Relaxed surfaces of Ga5CoO9 (C2/m)

Miller indices refer to the conventional cell with roughly a = 12.1 Å, b = 9.0 Å, c = 5.8 Å, beta = 103.8°. A slab's termination, or an adsorbate's site, needn't be the most stable one. Unless it was free, the lattice is the bulk crystal's, which may come from another functional.

A (100) slab (4 Co, 20 Ga and 36 O atoms), relaxed in r2SCAN:
60
Lattice="5.7764 0 0 0 9.038 0 0 0 24.0561" pbc="T T F"
O 2.688 0 7.041
O 0.193 0 7.054
O 0.207 3.041 7.114
O 2.678 3.044 7.098
O 0.207 5.997 7.114
O 2.678 5.994 7.098
Ga 1.444 1.515 7.335
Co 1.443 4.519 7.285
Ga 1.444 7.523 7.335
Ga 4.326 0 7.91
Ga 4.326 3.041 7.978
Ga 4.326 5.997 7.978
O 4.311 1.496 8.995
O 4.311 7.542 8.995
O 1.472 4.519 9.113
O 4.338 4.519 9.069
O 1.455 1.495 9.232
O 1.455 7.543 9.232
Ga 1.409 3.041 10.193
Ga 1.409 5.997 10.193
Ga 1.421 0 10.281
Ga 4.397 1.525 10.922
Ga 4.397 7.513 10.922
Co 4.326 4.519 10.982
O 5.581 0 11.095
O 3.046 3.047 11.103
O 5.58 3.064 11.083
O 3.046 5.991 11.103
O 5.58 5.974 11.083
O 3.035 0 11.174
O 4.186 4.519 12.882
O 1.641 1.455 12.973
O 4.175 1.472 12.954
O 1.64 4.519 12.962
O 1.641 7.583 12.973
O 4.175 7.566 12.954
Co 2.895 0 13.074
Ga 2.825 2.994 13.134
Ga 2.825 6.044 13.134
Ga 0.024 4.519 13.775
Ga 0.036 1.478 13.863
Ga 0.036 7.56 13.863
O 5.766 3.024 14.824
O 5.766 6.014 14.824
O 5.749 0 14.944
O 2.884 0 14.987
O 2.911 3.023 15.061
O 2.911 6.015 15.061
Ga 2.896 1.478 16.078
Ga 2.895 4.519 16.146
Ga 2.896 7.56 16.078
Ga 0.001 3.004 16.721
Ga 0.001 6.034 16.721
Co 0.002 0 16.771
O 1.238 1.478 16.943
O 1.238 7.56 16.943
O 4.544 1.475 16.958
O 1.252 4.519 17.002
O 4.533 4.519 17.015
O 4.544 7.563 16.958

A (100) slab with H2O added as an adsorbate (4 Co, 20 Ga, 2 H and 37 O atoms), relaxed in r2SCAN with the first 39 atoms held:
63
Lattice="5.7764 0 0 0 9.038 0 0 0 24.0561" pbc="T T F"
O 0.193 0 5.804
O 2.688 0 5.791
O 2.678 3.044 5.848
O 2.678 5.994 5.848
O 0.207 3.041 5.864
O 0.207 5.997 5.864
Co 1.443 4.519 6.035
Ga 1.444 1.515 6.085
Ga 1.444 7.523 6.085
Ga 4.326 0 6.66
Ga 4.326 3.041 6.728
Ga 4.326 5.997 6.728
O 4.311 1.496 7.745
O 4.311 7.542 7.745
O 4.338 4.519 7.819
O 1.472 4.519 7.863
O 1.455 1.495 7.982
O 1.455 7.543 7.982
Ga 1.409 3.041 8.943
Ga 1.409 5.997 8.943
Ga 1.421 0 9.031
Ga 4.397 1.525 9.672
Co 4.326 4.519 9.732
Ga 4.397 7.513 9.672
O 5.581 0 9.845
O 5.58 3.064 9.833
O 5.58 5.974 9.833
O 3.035 0 9.924
O 3.046 3.047 9.853
O 3.046 5.991 9.853
O 4.186 4.519 11.632
O 1.641 1.455 11.723
O 4.175 1.472 11.704
O 1.64 4.519 11.712
O 1.641 7.583 11.723
O 4.175 7.566 11.704
Co 2.895 0 11.824
Ga 2.825 2.994 11.884
Ga 2.825 6.044 11.884
Ga 0.023 4.519 12.513
Ga 0.036 1.456 12.626
Ga 0.036 7.581 12.626
O 5.761 3.023 13.566
O 5.761 6.015 13.566
O 2.896 0 13.746
O 5.763 0 13.726
O 2.912 3.026 13.81
O 2.912 6.012 13.81
Ga 2.878 1.485 14.823
Ga 2.878 7.554 14.823
Ga 2.902 4.519 14.893
Ga 0.007 3.013 15.451
Ga 0.007 6.026 15.451
Co 5.767 0 15.618
O 1.235 1.508 15.704
O 4.512 1.511 15.745
O 1.235 7.53 15.704
O 4.511 7.527 15.746
O 1.26 4.519 15.753
O 4.537 4.519 15.771
H 5.002 0.769 17.611
H 4.998 8.269 17.607
O 5.597 9.037 17.563

A (100) slab with H2O added as an adsorbate (4 Co, 20 Ga, 2 H and 37 O atoms), relaxed in r2SCAN with the first 39 atoms held:
63
Lattice="5.7764 0 0 0 9.038 0 0 0 24.0561" pbc="T T F"
O 0.193 0 5.804
O 2.688 0 5.791
O 2.678 3.044 5.848
O 2.678 5.994 5.848
O 0.207 3.041 5.864
O 0.207 5.997 5.864
Co 1.443 4.519 6.035
Ga 1.444 1.515 6.085
Ga 1.444 7.523 6.085
Ga 4.326 0 6.66
Ga 4.326 3.041 6.728
Ga 4.326 5.997 6.728
O 4.311 1.496 7.745
O 4.311 7.542 7.745
O 4.338 4.519 7.819
O 1.472 4.519 7.863
O 1.455 1.495 7.982
O 1.455 7.543 7.982
Ga 1.409 3.041 8.943
Ga 1.409 5.997 8.943
Ga 1.421 0 9.031
Ga 4.397 1.525 9.672
Co 4.326 4.519 9.732
Ga 4.397 7.513 9.672
O 5.581 0 9.845
O 5.58 3.064 9.833
O 5.58 5.974 9.833
O 3.035 0 9.924
O 3.046 3.047 9.853
O 3.046 5.991 9.853
O 4.186 4.519 11.632
O 1.641 1.455 11.723
O 4.175 1.472 11.704
O 1.64 4.519 11.712
O 1.641 7.583 11.723
O 4.175 7.566 11.704
Co 2.895 0 11.824
Ga 2.825 2.994 11.884
Ga 2.825 6.044 11.884
Ga 0.024 4.538 12.542
Ga 0.035 1.476 12.598
Ga 0.036 7.542 12.634
O 5.766 3.021 13.563
O 5.768 6.013 13.632
O 2.884 0.007 13.726
O 5.744 0.003 13.686
O 2.914 3.015 13.801
O 2.917 6.013 13.813
Ga 2.903 1.477 14.821
Ga 2.899 7.568 14.81
Ga 2.899 4.508 14.881
Ga 0.007 2.996 15.448
Co 0.008 0.017 15.508
Ga 0.041 6.038 15.585
O 1.247 1.479 15.689
O 4.547 1.476 15.709
O 1.254 7.59 15.686
O 4.527 7.601 15.719
O 1.266 4.488 15.751
O 4.516 4.476 15.783
O 5.525 6.084 17.724
H 4.909 6.833 17.696
H 4.956 5.301 17.767

A (100) slab with NH3 added as an adsorbate (4 Co, 20 Ga, 3 H, 1 N and 36 O atoms), relaxed in r2SCAN with the first 39 atoms held:
64
Lattice="5.7764 0 0 0 9.038 0 0 0 24.0561" pbc="T T F"
O 0.193 0 5.804
O 2.688 0 5.791
O 2.678 3.044 5.848
O 2.678 5.994 5.848
O 0.207 3.041 5.864
O 0.207 5.997 5.864
Co 1.443 4.519 6.035
Ga 1.444 1.515 6.085
Ga 1.444 7.523 6.085
Ga 4.326 0 6.66
Ga 4.326 3.041 6.728
Ga 4.326 5.997 6.728
O 4.311 1.496 7.745
O 4.311 7.542 7.745
O 4.338 4.519 7.819
O 1.472 4.519 7.863
O 1.455 1.495 7.982
O 1.455 7.543 7.982
Ga 1.409 3.041 8.943
Ga 1.409 5.997 8.943
Ga 1.421 0 9.031
Ga 4.397 1.525 9.672
Co 4.326 4.519 9.732
Ga 4.397 7.513 9.672
O 5.581 0 9.845
O 5.58 3.064 9.833
O 5.58 5.974 9.833
O 3.035 0 9.924
O 3.046 3.047 9.853
O 3.046 5.991 9.853
O 4.186 4.519 11.632
O 1.641 1.455 11.723
O 4.175 1.472 11.704
O 1.64 4.519 11.712
O 1.641 7.583 11.723
O 4.175 7.566 11.704
Co 2.895 0 11.824
Ga 2.825 2.994 11.884
Ga 2.825 6.044 11.884
Ga 0.023 4.519 12.512
Ga 0.036 1.451 12.628
Ga 0.036 7.587 12.628
O 5.768 3.022 13.566
O 5.768 6.015 13.566
O 2.883 0 13.748
O 5.753 0 13.729
O 2.912 3.027 13.812
O 2.912 6.01 13.812
Ga 2.898 1.485 14.822
Ga 2.898 7.553 14.822
Ga 2.892 4.519 14.895
Ga 5.775 3.008 15.448
Ga 5.775 6.029 15.447
Co 0.005 9.037 15.65
O 1.261 1.518 15.732
O 4.525 1.511 15.746
O 1.261 7.519 15.731
O 4.525 7.526 15.745
O 1.252 4.519 15.765
O 4.528 4.518 15.776
N 0.025 9.037 17.563
H 4.852 0.025 17.914
H 0.541 0.818 17.864
H 0.498 8.193 17.869

A (100) slab with NH3 added as an adsorbate (4 Co, 20 Ga, 3 H, 1 N and 36 O atoms), relaxed in r2SCAN with the first 39 atoms held:
64
Lattice="5.7764 0 0 0 9.038 0 0 0 24.0561" pbc="T T F"
O 0.193 0 5.804
O 2.688 0 5.791
O 2.678 3.044 5.848
O 2.678 5.994 5.848
O 0.207 3.041 5.864
O 0.207 5.997 5.864
Co 1.443 4.519 6.035
Ga 1.444 1.515 6.085
Ga 1.444 7.523 6.085
Ga 4.326 0 6.66
Ga 4.326 3.041 6.728
Ga 4.326 5.997 6.728
O 4.311 1.496 7.745
O 4.311 7.542 7.745
O 4.338 4.519 7.819
O 1.472 4.519 7.863
O 1.455 1.495 7.982
O 1.455 7.543 7.982
Ga 1.409 3.041 8.943
Ga 1.409 5.997 8.943
Ga 1.421 0 9.031
Ga 4.397 1.525 9.672
Co 4.326 4.519 9.732
Ga 4.397 7.513 9.672
O 5.581 0 9.845
O 5.58 3.064 9.833
O 5.58 5.974 9.833
O 3.035 0 9.924
O 3.046 3.047 9.853
O 3.046 5.991 9.853
O 4.186 4.519 11.632
O 1.641 1.455 11.723
O 4.175 1.472 11.704
O 1.64 4.519 11.712
O 1.641 7.583 11.723
O 4.175 7.566 11.704
Co 2.895 0 11.824
Ga 2.825 2.994 11.884
Ga 2.825 6.044 11.884
Ga 0.024 4.544 12.548
Ga 0.035 1.474 12.594
Ga 0.037 7.537 12.642
O 5.769 3.019 13.561
O 5.771 6.013 13.649
O 2.884 0.011 13.722
O 5.748 0.004 13.686
O 2.915 3.012 13.798
O 2.914 6.012 13.811
Ga 2.898 1.478 14.821
Ga 2.896 7.57 14.801
Ga 2.896 4.505 14.876
Ga 0.004 2.999 15.442
Co 0.004 0.016 15.507
Ga 0.003 6.035 15.624
O 1.244 1.479 15.699
O 4.542 1.477 15.716
O 1.263 7.603 15.697
O 4.52 7.606 15.714
O 1.275 4.473 15.764
O 4.512 4.474 15.778
N 0.021 6.109 17.743
H 0.934 6.422 18.045
H 5.099 6.79 18.016
H 5.585 5.211 18.158
